Relaxed structures: amorphous SiO2/HfO2 with an oxide layer of 75% Be and 25% Ba

Each slab has the added oxide between SiO2 below and HfO2 above. Learned potentials melted, quenched and relaxed it. DFT then relaxed only its middle, for up to 12 steps.

A slab (Ba2Be6Hf24O104Si24), relaxed in r2SCAN:
160
Lattice="10.5 0 0 0 10.5 0 0 0 28" pbc="T T F"
O 4.016 4.548 5.214
O 1.372 5.433 5.333
O 9.2 5.596 5.286
O 5.059 8.904 5.295
O 6.581 5.103 5.42
O 3.246 7.139 5.393
O 7.426 7.683 5.459
O 7.062 10.428 5.532
O 5.934 2.507 5.578
O 8.515 2.015 5.681
O 2.529 9.743 5.672
Si 2.9 5.617 5.801
O 0.161 3.307 5.854
Si 5.436 4.038 5.885
Si 7.759 6.128 5.868
O 0.315 0.647 5.984
Si 0.003 4.905 6.007
Si 3.629 8.592 5.965
Si 6.535 8.962 5.961
Si 7.073 1.446 6.111
Si 9.963 1.967 6.384
Si 1.467 10.311 6.757
O 2.956 5.472 7.427
O 5.168 4.098 7.501
O 7.894 6.068 7.479
O 0.84 8.974 7.475
O 10.377 5.223 7.606
O 3.792 8.636 7.601
O 6.391 8.9 7.6
O 7.075 1.338 7.73
O 2.117 0.875 7.83
O 9.82 1.981 8.004
O 5.305 6.587 7.96
Si 4.356 5.309 8.225
O 4.625 1.343 8.309
Si 5.158 8.145 8.342
Si 9.157 5.873 8.459
Si 3.164 1.747 8.654
O 9.718 7.34 8.949
Si 0.137 8.702 8.94
Si 6.383 1.586 9.216
O 9.827 10.063 9.24
Si 9.385 1.138 9.339
O 2.639 2.918 9.494
O 6.522 3.219 9.535
O 8.681 4.952 9.729
O 4.011 5.379 9.808
O 7.885 1.107 9.885
O 5.438 8.329 9.874
O 1.182 8.434 10.175
O 10.238 1.953 10.475
Si 7.388 4.198 10.463
O 5.593 0.974 10.587
O 6.364 5.34 11
Ba 1.292 4.388 11.076
O 1.542 0.338 11.213
O 3.488 9.198 11.216
Si 4.769 5.496 11.26
Si 4.879 8.439 11.362
Si 1.895 9.282 11.397
Si 0.316 1.231 11.821
O 7.964 3.47 11.793
O 4.647 6.967 11.957
Si 5.857 0.439 12.075
O 3.919 4.513 12.184
O 6.001 9.312 12.154
O 9.749 0.317 12.57
O 0.919 2.433 12.7
O 7.185 1.115 12.838
O 1.476 8.762 12.85
O 4.539 0.741 12.937
Si 7.306 2.795 13.127
Be 4.375 3.546 13.254
O 0.001 5.14 13.427
Be 8.54 0.269 13.49
O 5.854 3.299 13.468
Ba 9.65 7.638 13.587
O 3.295 2.73 14.038
Be 1.667 2.283 14.05
Be 1.383 9.693 14.136
Si 3.693 1.146 14.229
O 2.163 0.583 14.257
O 8.393 2.922 14.307
O 8.429 9.927 14.687
Hf 9.806 4.196 14.9
O 0.428 9.246 15.158
O 0.883 2.799 15.324
O 4.464 0.815 15.582
O 8.837 5.838 15.592
Be 9.561 9.665 15.683
O 9.813 0.634 16.98
O 9.192 8.648 16.95
Hf 0.949 1.888 17.145
O 6.465 2.908 17.144
O 9.744 3.281 17.141
O 6.385 5.676 17.072
O 3.175 7.985 17.115
O 6.439 8.172 17.173
O 6.611 0.428 17.288
Hf 4.882 1.548 17.343
O 2.956 2.527 17.254
Hf 8.19 6.801 17.258
Hf 4.846 6.991 17.505
Hf 8.157 1.668 17.59
O 10.11 6.283 17.836
O 1.412 0.034 18.19
Be 0.945 6.692 18.382
O 4.426 5.27 18.53
Hf 9.914 9.509 18.547
Hf 6.387 4.284 18.597
Hf 2.888 9.243 18.622
O 4.486 10.49 18.56
O 1.545 5.314 18.699
Hf 6.582 9.466 18.697
Hf 2.957 3.91 18.756
Hf 9.952 4.467 18.763
O 8.107 5.354 18.825
O 8.323 0.185 19.026
O 1.047 2.811 19.05
O 1.127 8.054 19.119
O 4.753 2.797 19.162
O 8.161 2.875 19.186
O 4.782 8.017 19.205
O 8.185 8.119 19.181
O 2.936 3.989 20.807
O 6.438 3.991 20.806
O 9.936 3.989 20.806
O 2.935 9.242 20.819
O 6.438 9.241 20.817
O 9.934 9.241 20.822
O 2.936 1.461 21.006
O 6.433 1.462 21.007
O 9.934 1.462 21.008
O 2.936 6.715 21.011
O 6.434 6.714 21.01
O 9.936 6.714 21.011
Hf 1.186 2.576 21.288
Hf 4.685 2.575 21.29
Hf 8.184 2.576 21.289
Hf 1.186 7.829 21.303
Hf 4.686 7.827 21.301
Hf 8.185 7.828 21.302
Hf 2.935 5.237 22.393
Hf 6.434 5.237 22.393
Hf 9.935 5.236 22.393
Hf 2.935 10.492 22.401
Hf 6.435 10.49 22.4
Hf 9.934 10.494 22.402
O 1.185 1.137 22.818
O 4.683 1.135 22.821
O 8.183 1.137 22.819
O 1.185 3.941 22.763
O 4.686 3.941 22.764
O 8.188 3.942 22.763
O 1.185 6.382 22.822
O 4.684 6.381 22.823
O 8.183 6.382 22.822
O 1.186 9.196 22.778
O 4.689 9.193 22.775
O 8.183 9.195 22.777

A slab (Ba2Be6Hf24O104Si24), relaxed in r2SCAN:
160
Lattice="10.5 0 0 0 10.5 0 0 0 28" pbc="T T F"
O 6.726 3.791 5.049
O 4.233 2.712 5.119
O 1.91 1.123 5.508
O 9.252 4.657 5.545
Si 5.255 3.833 5.734
O 4.84 5.424 5.713
O 0.233 6.815 5.862
O 0.331 9.541 5.884
Si 3.357 1.663 6.035
Si 7.985 3.82 6.077
O 4.16 0.255 6.263
O 8.543 8.26 6.338
O 8.288 2.269 6.395
Si 10.364 5.351 6.5
Si 10.164 8.204 6.497
Si 1.011 0.326 6.61
O 1.026 4.237 6.643
O 6.202 9.382 6.737
O 4.175 7.852 6.869
Si 4.406 6.244 7.078
Si 4.647 9.438 7.116
O 10.489 1.35 7.315
O 2.946 2.609 7.316
O 5.408 3.419 7.331
Si 7.622 9.087 7.39
O 7.623 4.59 7.467
O 3.037 5.492 7.469
Si 8.918 1.454 7.633
Si 2.288 4.052 7.644
O 8.337 10.475 7.727
O 1.908 10.267 7.834
O 9.9 5.67 8.032
O 10.433 8.205 8.111
Si 6.268 4.406 8.32
O 5.475 5.844 8.287
O 4.267 9.809 8.657
O 7.386 8.302 8.776
O 8.599 2.178 9.031
Si 10.288 6.881 9.038
O 1.691 3.893 9.113
Si 2.767 10.079 9.198
O 6.59 3.704 9.735
O 1.244 6.472 9.86
O 2.118 8.831 9.96
O 9.12 7.127 10.171
O 2.914 0.76 10.292
Si 7.693 2.608 10.311
Si 1.297 4.817 10.339
Si 7.596 7.782 10.267
O 7.07 1.207 10.762
O 10.305 4.627 10.8
O 6.395 6.82 10.789
Si 2.161 7.672 11.076
O 3.709 7.167 11.161
O 7.596 9.089 11.229
O 2.481 4.677 11.359
O 5.146 10.394 11.531
Si 3.878 0.907 11.604
O 8.408 3.212 11.632
O 4.192 2.51 11.696
Si 5.119 6.605 11.827
Si 6.778 10.448 11.75
O 4.896 4.98 12.106
Si 3.646 3.954 12.217
Si 9.615 4.192 12.232
O 1.178 7.79 12.27
O 3.118 0.453 12.948
O 0.218 3.383 13.034
O 9 5.451 13.014
O 7.317 0.088 13.223
O 5.453 7.167 13.273
Ba 9.374 8.473 13.609
O 2.935 3.803 13.655
Be 1.281 3.231 14.099
Be 5.46 5.993 14.277
Be 8.461 5.175 14.441
Si 2.916 0.904 14.484
O 1.421 1.571 14.499
O 6.79 5.239 14.637
Ba 7.301 2.067 14.719
O 4.041 1.968 15.05
O 9.012 3.923 15.26
O 4.23 5.826 15.295
O 9.545 0.439 15.466
Be 0.341 1.23 15.546
O 1.421 3.868 15.649
O 8.654 6.651 15.61
O 3.031 10.219 15.575
Hf 3.332 3.894 15.715
Be 7.229 6.096 15.809
O 5.979 1.356 16.874
O 6.249 6.338 16.946
O 0.491 1.803 17.028
Hf 9.89 3.764 16.967
Hf 4.216 0.403 17.084
Hf 4.321 6.979 17.069
O 5.038 8.934 17.13
O 8.094 8.96 17.121
O 0.349 5.641 17.209
O 0.12 8.861 17.207
Hf 9.329 0.148 17.475
O 3.433 2.446 17.473
Hf 9.348 7.17 17.496
O 8.474 2.195 17.599
O 3.505 5.039 17.562
O 8.428 4.98 17.873
O 2.619 7.385 18.159
O 2.643 0.101 18.415
Be 3.943 3.7 18.445
Hf 6.769 1.792 18.622
Hf 6.64 8.945 18.564
Hf 1.698 2.018 18.714
Hf 1.655 5.459 18.717
Hf 6.792 5.581 18.742
Hf 1.433 8.965 18.69
O 7.847 0.109 18.946
O 0.288 3.668 18.993
O 5.55 3.708 18.964
O 7.913 7.282 18.98
O 0.164 0.212 19.129
O 5.324 0.23 19.09
O 5.287 7.116 19.088
O 0.237 7.181 19.2
O 2.725 3.709 19.417
O 1.302 1.952 20.781
O 6.551 1.955 20.78
O 1.299 5.442 20.782
O 6.551 5.445 20.782
O 1.297 8.943 20.778
O 6.547 8.948 20.777
O 4.024 1.945 20.981
O 9.273 1.946 20.975
O 4.022 5.443 20.981
O 9.272 5.445 20.978
O 4.019 8.941 20.975
O 9.271 8.946 20.969
Hf 5.133 0.193 21.262
Hf 10.385 0.196 21.261
Hf 5.138 3.695 21.268
Hf 10.388 3.696 21.265
Hf 5.133 7.193 21.264
Hf 10.384 7.195 21.261
Hf 2.549 1.942 22.368
Hf 7.8 1.944 22.364
Hf 2.548 5.44 22.37
Hf 7.8 5.445 22.367
Hf 2.547 8.939 22.365
Hf 7.799 8.945 22.36
O 1.251 0.196 22.734
O 6.502 0.198 22.734
O 1.255 3.695 22.743
O 6.505 3.698 22.744
O 1.251 7.192 22.737
O 6.503 7.199 22.735
O 3.692 0.187 22.788
O 8.944 0.193 22.785
O 3.697 3.691 22.794
O 8.947 3.693 22.788
O 3.692 7.192 22.792
O 8.944 7.198 22.786

A slab (Ba2Be6Hf24O104Si24), relaxed in r2SCAN:
160
Lattice="10.5 0 0 0 10.5 0 0 0 29" pbc="T T F"
O 2.177 1.953 5.48
O 4.917 3.121 5.742
O 10.025 1.533 5.898
O 7.594 2.522 5.994
O 1.139 9.95 6
O 7.888 10.375 6.127
Si 1.027 1.058 6.258
Si 3.613 2.255 6.253
O 4.228 0.771 6.427
Si 8.544 1.323 6.542
O 7.317 7.693 6.524
Si 6.32 3.353 6.579
O 6.665 4.953 6.586
O 0.892 7.412 6.738
O 9.104 5.886 6.859
O 3.289 8.769 6.878
Si 1.653 8.799 7.047
O 0.946 4.78 7.081
Si 7.343 9.203 7.127
Si 7.544 6.204 7.166
Si 0.102 6.146 7.388
Si 4.272 9.977 7.396
O 5.803 9.532 7.519
O 3.107 3.1 7.553
O 1.308 1.248 7.864
O 6.145 2.661 8.057
Si 2.081 4.221 8.088
O 8.712 1.345 8.187
O 3.034 5.487 8.444
O 8.376 9.32 8.407
O 1.35 9.315 8.588
O 7.179 6.339 8.745
O 3.615 0.023 8.781
Si 2.012 0.276 8.975
O 10.498 6.438 8.968
Si 8.544 0.18 9.311
O 5.198 4.732 9.35
O 1.354 3.69 9.43
Si 6.06 3.38 9.556
Si 3.924 5.597 9.769
O 7.446 4.102 10.095
O 4.238 7.126 10.137
O 7.228 0.432 10.186
Si 7.373 5.737 10.239
Be 0.525 9.455 10.198
O 9.706 10.326 10.362
O 1.586 0.234 10.508
Si 10.294 6.61 10.547
O 5.401 2.534 10.717
Si 1.646 4.215 10.931
O 8.768 6.203 10.939
O 0.071 8.136 10.91
O 3.152 4.867 10.997
O 5.828 8.944 11.107
O 0.699 5.505 11.324
O 6.329 6.325 11.365
Si 5.155 7.523 11.446
Si 6.798 10.151 11.558
Be 9.606 9.531 11.877
O 3.568 1.288 12.05
O 1.543 3.109 12.025
Si 5.008 1.925 12.194
O 8.098 9.514 12.325
O 6.123 0.77 12.473
Hf 1.648 1.105 12.608
O 4.36 7.498 12.807
O 0.349 9.662 12.836
O 10.209 1.617 12.961
O 5.124 2.99 13.431
Ba 8.084 5.678 13.85
O 1.919 7.575 13.877
Be 3.428 8.177 13.861
O 2.534 9.915 13.917
Ba 2.123 5.016 13.966
Be 7.89 9.421 14.011
Si 1.158 8.977 14.082
Si 9.361 1.525 14.286
O 8.263 2.725 14.342
O 2.12 1.81 14.464
O 6.448 9.39 14.526
O 8.611 8.136 14.624
O 8.817 0.058 14.695
Be 2.994 0.515 14.989
O 10.255 5.388 15.03
O 4.601 0.654 15.09
O 4.205 8.422 15.297
Hf 5.315 2.646 15.394
O 0.391 9.146 15.503
Si 5.278 9.694 15.507
O 10.17 2.018 15.736
O 3.894 5.751 15.721
O 6.659 4.197 15.856
Be 4.595 7.067 15.947
Si 9.283 8.935 15.886
O 6.825 1.625 16.348
O 3.576 3.108 16.261
Hf 1.615 2.217 16.441
Hf 8.391 2.933 16.406
O 2.555 0.38 16.521
Hf 10.468 5.75 16.92
O 9.376 7.53 16.932
O 1.372 4.188 17.026
O 1.783 6.743 17.143
O 5.67 6.983 17.076
O 5.455 9.784 17.167
O 8.59 9.756 17.176
O 8.705 4.701 17.366
Hf 3.252 5.002 17.415
Hf 6.678 5.201 17.705
Hf 7.106 0.581 18.138
O 5.046 4.316 18.103
O 8.562 2.045 18.228
Hf 3.567 0.543 18.267
O 5.262 1.595 18.438
O 1.98 1.914 18.405
Hf 1.779 7.856 18.809
Hf 5.448 8.089 18.793
Hf 9.019 8.239 18.847
O 3.517 9.074 18.845
O 3.517 6.392 18.994
O 10.464 6.508 19.023
O 0.253 9.11 18.964
O 7.077 6.627 19.074
O 7.063 9.217 19.16
O 7.041 3.96 19.668
O 0.023 3.896 19.831
O 3.441 3.793 19.917
O 7.086 1.343 20.148
O 3.518 1.258 20.185
O 10.463 1.437 20.242
Hf 5.24 2.855 20.232
Hf 1.665 2.774 20.343
Hf 8.846 2.776 20.298
O 1.76 7.27 20.756
O 5.262 7.269 20.751
O 8.775 7.266 20.755
Hf 0.032 5.732 20.955
Hf 3.532 5.736 20.953
Hf 7.037 5.733 20.953
O 1.765 9.84 21.433
O 5.271 9.842 21.421
O 8.765 9.836 21.436
O 1.781 4.747 21.452
O 5.282 4.75 21.45
O 8.781 4.743 21.46
Hf 0.011 0.439 21.98
Hf 3.512 0.442 21.97
Hf 7.014 0.441 21.982
O 1.771 1.777 22.135
O 5.27 1.777 22.137
O 8.772 1.773 22.153
Hf 1.768 8.172 22.562
Hf 5.269 8.178 22.557
Hf 8.771 8.169 22.563
O 0.022 6.918 22.7
O 3.522 6.922 22.694
O 7.022 6.924 22.691
O 0.017 9.359 23.282
O 3.524 9.364 23.273
O 7.011 9.362 23.282

A slab (Ba2Be6Hf24O104Si24), relaxed in r2SCAN:
160
Lattice="10.5 0 0 0 10.5 0 0 0 28" pbc="T T F"
O 7.251 0.693 5.294
O 0.292 7.362 5.325
O 4.544 0.043 5.377
O 1.915 9.595 5.449
O 9.718 9.804 5.41
O 3.735 7.748 5.519
O 0.119 4.393 5.742
O 5.562 2.706 5.767
Si 5.759 1.071 5.931
Si 0.486 8.895 5.894
Si 3.477 9.357 5.899
Si 8.717 0.44 6.026
O 9.642 1.796 6.024
O 4.323 5.068 6.024
Si 0.344 5.976 6.221
Si 3.5 6.407 6.481
Si 5.507 4.121 6.639
Si 10.071 3.192 6.736
O 1.92 6.02 6.699
O 6.832 5.11 6.771
O 9.479 6.137 7.151
O 5.866 0.78 7.527
O 8.721 3.647 7.501
O 0.529 8.757 7.528
O 3.595 9.379 7.528
O 8.28 10.356 7.497
Si 8.234 5.179 7.638
O 4.152 6.838 7.908
O 6.113 8.684 7.913
O 0.654 3.058 7.953
O 5.189 3.599 8.147
Si 6.819 10.139 8.18
Si 4.563 8.34 8.332
O 0.574 0.648 8.524
Si 0.458 9.596 8.9
Si 1.218 2.078 9.066
O 7.684 5.423 9.103
O 2.856 2.457 9.16
Si 4.355 3.045 9.456
O 0.603 6.734 9.641
O 7.171 9.929 9.77
O 4.384 8.755 9.851
O 1.677 9.077 9.851
O 9.659 9.413 9.873
O 5.171 1.927 10.316
O 0.477 2.453 10.444
Si 7.174 6.136 10.429
Be 9.903 6.274 10.381
O 5.753 6.774 10.49
O 8.404 7.272 10.508
Si 8.272 8.979 10.506
O 4.36 4.345 10.65
Be 4.423 7.489 10.61
Si 1.538 7.619 10.612
O 3.025 6.809 10.826
O 9.71 4.895 10.949
Be 2.965 5.274 11.013
Si 0.363 3.841 11.316
O 1.823 4.452 11.381
O 7.025 4.977 11.591
Si 5.197 1.678 11.935
Si 5.458 4.593 11.978
O 0.853 7.747 12.038
O 7.921 9.129 12.08
O 6.195 0.511 12.398
O 3.733 1.363 12.502
O 5.709 3.093 12.583
O 10.364 3.268 12.79
O 4.859 5.614 13.025
Si 6.633 9.564 12.974
O 5.411 8.523 13.177
O 1.456 1.377 13.713
Si 3.006 0.89 13.876
Si 0.844 2.86 14.034
O 3.09 9.776 14.005
Ba 8.254 4.269 14.113
Be 5.307 6.653 14.116
Ba 0.604 8.705 14.148
Be 4.123 8.672 14.056
O 1.878 4.035 14.339
O 7.313 9.734 14.442
O 6.653 6.511 14.913
O 4.027 7.395 14.995
O 9.761 0.269 15.054
Si 8.173 0.307 15.246
O 3.528 1.616 15.203
Be 1.278 5.077 15.225
O 0.104 6.074 15.166
O 7.448 1.76 15.335
O 10.319 2.812 15.301
Hf 10.458 1.377 16.745
O 1.937 5.282 16.706
O 1.677 0.125 16.797
O 8.495 5.229 16.791
Hf 7.032 6.655 16.809
Hf 3.352 6.799 16.814
O 8.785 7.841 16.786
O 1.5 7.857 16.8
O 5.186 2.874 16.919
O 8.143 10.458 16.864
O 5.162 0.323 17.02
O 5.12 5.794 17.012
Hf 10.352 6.62 17.067
Hf 3.425 1.579 17.164
Hf 6.794 1.641 17.325
O 1.443 2.567 17.429
O 8.94 2.417 17.665
O 3.591 8.304 18.112
O 6.673 8.272 18.104
Hf 1.593 9.339 18.311
Hf 5.14 4.274 18.4
Hf 8.648 9.232 18.405
Hf 1.855 4.206 18.464
Hf 8.498 4.157 18.495
Hf 5.154 9.528 18.496
O 10.306 0.166 18.673
O 3.497 3.055 18.697
O 10.416 5.204 18.722
O 10.378 8.121 18.694
O 6.796 3.071 18.785
O 3.317 0.246 18.893
O 3.338 5.608 18.871
O 6.939 5.575 18.863
O 6.894 0.262 18.972
O 1.626 4.361 20.546
O 5.125 4.359 20.544
O 8.623 4.361 20.547
O 1.627 9.611 20.543
O 5.124 9.608 20.545
O 8.623 9.611 20.542
O 1.626 1.638 20.739
O 5.125 1.635 20.739
O 8.624 1.637 20.738
O 1.624 6.886 20.737
O 5.125 6.883 20.739
O 8.624 6.886 20.738
Hf 3.374 0.52 21.03
Hf 6.874 0.52 21.029
Hf 10.374 0.523 21.026
Hf 3.373 5.77 21.027
Hf 6.873 5.77 21.03
Hf 10.373 5.771 21.03
Hf 1.626 3.106 22.13
Hf 5.125 3.105 22.128
Hf 8.625 3.106 22.129
Hf 1.626 8.356 22.126
Hf 5.125 8.354 22.128
Hf 8.625 8.356 22.126
O 3.375 4.397 22.501
O 6.872 4.397 22.502
O 10.374 4.399 22.503
O 3.374 9.647 22.502
O 6.875 9.647 22.501
O 10.374 9.649 22.495
O 3.375 1.956 22.556
O 6.875 1.956 22.555
O 10.375 1.958 22.554
O 3.374 7.206 22.552
O 6.875 7.206 22.555
O 10.375 7.209 22.554

A slab (Ba2Be6Hf24O104Si24), relaxed in r2SCAN:
160
Lattice="10.5 0 0 0 10.5 0 0 0 28" pbc="T T F"
O 6.674 5.241 5.305
O 9.338 4.465 5.445
O 5.724 2.921 5.549
O 8.583 6.984 5.534
O 5.652 0.36 5.678
O 0.932 2.723 5.821
O 3.814 4.537 5.76
O 0.122 8.522 5.776
O 7.84 9.416 5.773
Si 8.158 5.497 5.934
O 5.369 8.294 5.925
O 1.144 0.239 6.019
Si 5.435 4.437 6.003
O 3.397 1.702 6.112
O 3.029 6.829 6.141
Si 9.041 8.372 6.191
Si 5.002 1.686 6.295
Si 6.322 9.556 6.339
Si 0.051 3.935 6.399
Si 1.845 1.586 6.522
O 1.177 5.092 6.621
Si 1.333 9.261 6.623
Si 2.759 5.348 6.722
O 2.973 9.179 6.666
Si 4.019 7.942 6.757
O 5.596 4.886 7.566
O 8.157 5.403 7.562
O 5.412 1.902 7.84
O 9.838 3.473 7.794
O 8.956 8.503 7.812
O 6.14 9.698 7.956
O 1.737 1.59 8.141
O 4.577 7.365 8.193
O 0.969 8.95 8.18
O 3.217 5.222 8.305
Si 8.679 4.283 8.612
Si 4.744 5.787 8.619
Si 9.995 9.21 8.825
O 9.903 0.354 8.874
O 7.448 3.324 9.07
Si 6.165 2.336 9.248
O 4.08 0.264 9.381
Si 0.683 1.281 9.376
Si 5.594 10.157 9.396
O 9.485 4.953 9.827
O 6.63 0.867 9.857
O 5.504 5.777 10.021
O 2.748 2.64 10.178
O 9.988 8.406 10.229
O 10.433 2.467 10.26
O 1.635 0.399 10.376
Si 3.141 1.083 10.428
O 5.579 8.947 10.449
O 5.317 2.98 10.455
Si 10.294 3.987 10.854
Be 2.267 3.426 11.359
O 1.21 4.54 11.35
Si 5.646 5.766 11.637
O 4.011 1.185 11.83
Si 9.859 8.2 11.842
Si 4.615 2.928 12.016
Si 5.007 8.741 11.965
O 3.409 9.082 12.041
O 9.245 3.943 12.11
O 4.646 4.648 12.187
O 7.166 5.615 12.169
O 4.978 7.115 12.238
O 8.641 9.159 12.219
O 9.575 6.624 12.356
Ba 7.964 1.315 12.535
O 0.845 8.488 12.518
O 2.981 3.096 12.69
Si 8.634 5.338 12.806
O 6.068 9.415 12.944
O 5.787 2.515 13.069
Si 2.141 9.399 13.064
O 1.821 0.443 13.204
Be 3.019 1.477 13.255
Ba 2.364 6.051 13.295
Be 7.492 8.883 13.251
Be 5.401 1.754 14.377
O 8.708 4.853 14.354
O 2.622 8.6 14.422
O 3.874 1.535 14.576
O 8.051 8.578 14.577
O 9.468 1.969 14.742
Be 9.415 3.506 14.967
O 6.603 1.182 15.14
Be 0 0.904 15.283
O 1.354 0.755 15.969
O 1.963 6.622 16.207
O 9.615 10.395 16.179
O 2.013 3.473 16.33
O 10.015 3.958 16.282
O 4.447 6.749 16.32
Hf 3.2 8.413 16.339
O 4.535 3.516 16.408
O 9.782 6.857 16.36
Hf 8.565 8.541 16.388
Hf 8.001 1.344 16.476
Hf 3.141 1.745 16.483
O 7.508 3.39 16.489
O 4.014 10.272 16.541
Hf 8.428 5.239 16.793
O 7.255 7.029 16.756
Hf 3.124 5.062 16.865
O 7.18 9.83 17.129
O 1.713 8.772 17.64
Hf 0.508 0.06 17.833
Hf 0.585 6.934 17.849
Hf 0.586 3.38 17.896
Hf 5.9 3.364 17.877
Hf 5.701 6.755 17.933
Hf 5.493 10.459 17.929
O 6.825 1.58 18.11
O 1.738 1.663 18.219
O 9.652 1.69 18.186
O 6.92 5.101 18.218
O 4.364 1.709 18.285
O 1.7 5.148 18.278
O 4.648 8.546 18.317
O 9.742 8.677 18.325
O 4.42 5.165 18.412
O 9.65 5.227 18.407
O 0.323 3.422 20.015
O 5.572 3.408 20.009
O 0.331 6.928 20.026
O 5.58 6.903 20.017
O 0.33 10.413 20.018
O 5.578 10.405 20.014
O 3.043 3.411 20.202
O 8.295 3.417 20.209
O 3.05 6.914 20.214
O 8.301 6.916 20.221
O 3.049 10.412 20.211
O 8.299 10.412 20.214
Hf 4.159 1.662 20.491
Hf 9.409 1.667 20.495
Hf 4.163 5.16 20.492
Hf 9.413 5.166 20.505
Hf 4.165 8.662 20.497
Hf 9.417 8.666 20.509
Hf 1.575 3.415 21.599
Hf 6.821 3.41 21.597
Hf 1.581 6.916 21.609
Hf 6.826 6.909 21.605
Hf 1.576 10.415 21.603
Hf 6.825 10.41 21.602
O 0.275 1.674 21.969
O 2.719 1.666 22.021
O 5.524 1.661 21.968
O 7.966 1.663 22.02
O 0.282 5.17 21.979
O 2.725 5.161 22.02
O 5.528 5.154 21.971
O 7.971 5.159 22.03
O 0.281 8.674 21.989
O 2.724 8.667 22.026
O 5.529 8.658 21.975
O 7.971 8.663 22.032

A slab (Ba2Be6Hf24O104Si24), relaxed in r2SCAN:
160
Lattice="10.5 0 0 0 10.5 0 0 0 28" pbc="T T F"
O 9.456 5.36 5.215
O 6.75 5.894 5.237
O 4.896 7.964 5.211
O 4.37 0.25 5.512
O 0.571 7.324 5.512
O 1.628 4.806 5.598
O 2.514 9.02 5.613
O 4.18 5.397 5.669
Si 5.356 6.507 5.83
Si 4.083 9.208 5.936
O 6.089 2.103 5.978
O 3.513 2.834 5.957
Si 8.049 5.33 6.042
Si 0.357 5.767 5.951
O 0.042 10.028 5.966
Si 1.043 8.726 6.172
Si 4.574 1.642 6.33
Si 3.06 4.377 6.27
O 7.927 3.803 6.551
O 8.487 1.21 6.747
Si 7.349 2.369 6.959
Si 9.803 0.37 7.17
O 8.207 6.273 7.363
O 5.62 6.753 7.413
O 4.476 9.098 7.516
O 0.142 5.611 7.572
O 1.114 8.47 7.764
O 4.504 1.344 7.934
O 0.369 1.413 7.874
O 2.906 4.525 7.894
O 9.441 9.755 8.298
Si 4.758 7.742 8.35
O 6.78 2.412 8.495
Si 9.351 6.058 8.477
O 3.315 7.041 8.517
Si 0.017 8.71 8.922
Si 5.556 1.604 9.127
Si 2.863 5.577 9.117
O 9.701 7.394 9.299
Si 0.691 1.792 9.381
O 6.19 0.191 9.609
O 8.848 4.957 9.568
O 2.212 1.786 9.692
O 5.274 8.065 9.84
O 1.462 5.214 9.901
O 0.786 9.318 10.23
O 10.04 1.963 10.386
O 5.143 2.432 10.468
O 3.724 5.246 10.508
Be 2.4 1.814 11.241
Si 8.42 5.006 11.159
Si 6.542 10.395 11.153
Si 2.313 4.728 11.28
Si 4.635 8.4 11.303
O 3.038 8.374 11.4
O 7.653 9.267 11.363
O 7.238 3.88 11.477
O 7.97 6.487 11.493
Be 7.306 7.773 11.526
Si 1.719 9.375 11.612
Si 6.128 2.736 11.763
O 2.328 3.234 11.804
O 5.106 9.892 11.796
O 2.159 0.403 11.893
O 6.955 1.28 11.927
O 9.752 4.752 12.072
O 5.749 7.482 12.155
O 1.715 5.726 12.425
Ba 9.617 0.661 12.499
O 0.772 8.919 12.828
O 5.147 2.81 13.039
Si 0.277 5.41 13.133
Si 5.853 7.432 13.832
Be 10.458 8.299 13.986
O 10.406 6.723 14.076
O 4.269 7.779 14.105
O 6.937 8.523 14.319
O 0.564 4.415 14.379
O 3.712 4.549 14.42
Si 4.416 3.109 14.509
O 6.06 6.025 14.523
O 8.183 4.306 14.579
Ba 4.591 10.31 14.625
O 9.506 1.635 14.76
O 9.566 9.243 14.91
O 3.272 2.023 14.955
Be 7.213 5.225 15.23
Hf 3.628 6.253 15.304
Be 0.554 5.753 15.402
Be 8.145 8.719 15.353
O 5.651 2.929 15.558
Hf 9.591 3.492 15.597
O 1.838 6.397 16.053
Hf 9.972 0.465 16.289
O 10.291 5.146 16.631
O 1.413 10.302 16.59
O 7.801 0.52 16.713
O 0.542 2.196 16.727
O 7.405 5.716 16.707
O 4.861 8.645 16.669
Hf 2.523 1.733 16.938
O 4.641 5.917 16.916
O 7.874 8.43 16.869
O 4.563 0.844 17.003
Hf 6.399 2.013 17.183
O 8.292 3.11 17.244
Hf 6.207 7.312 17.35
O 3.181 3.419 17.625
O 0.281 7.933 17.956
Hf 0.829 6.108 18.075
Hf 7.866 4.716 18.39
Hf 4.487 9.786 18.395
Hf 7.819 9.838 18.409
O 9.765 0.053 18.455
O 6.051 3.491 18.458
Hf 4.333 4.707 18.505
Hf 1.264 9.531 18.504
O 2.952 8.596 18.651
O 2.669 0.72 18.823
O 6.333 0.705 18.884
O 2.675 5.832 18.948
O 6.203 8.632 18.87
O 9.544 5.751 18.991
O 6.215 5.975 18.961
O 0.947 4.708 20.576
O 4.454 4.709 20.578
O 7.947 4.705 20.58
O 0.947 9.958 20.576
O 4.457 9.958 20.577
O 7.947 9.956 20.58
O 0.946 1.981 20.769
O 4.449 1.983 20.771
O 7.946 1.981 20.776
O 0.949 7.233 20.768
O 4.451 7.233 20.772
O 7.949 7.232 20.774
Hf 2.699 0.869 21.06
Hf 6.197 0.866 21.065
Hf 9.696 0.866 21.063
Hf 2.699 6.119 21.06
Hf 6.2 6.116 21.064
Hf 9.697 6.117 21.062
Hf 0.948 3.453 22.158
Hf 4.449 3.452 22.16
Hf 7.947 3.452 22.163
Hf 0.95 8.703 22.158
Hf 4.452 8.703 22.161
Hf 7.95 8.702 22.163
O 2.697 4.745 22.53
O 6.198 4.743 22.537
O 9.697 4.745 22.534
O 2.7 9.995 22.529
O 6.199 9.993 22.539
O 9.698 9.995 22.535
O 2.696 2.305 22.584
O 6.195 2.302 22.59
O 9.699 2.304 22.587
O 2.699 7.555 22.585
O 6.2 7.551 22.59
O 9.701 7.554 22.586
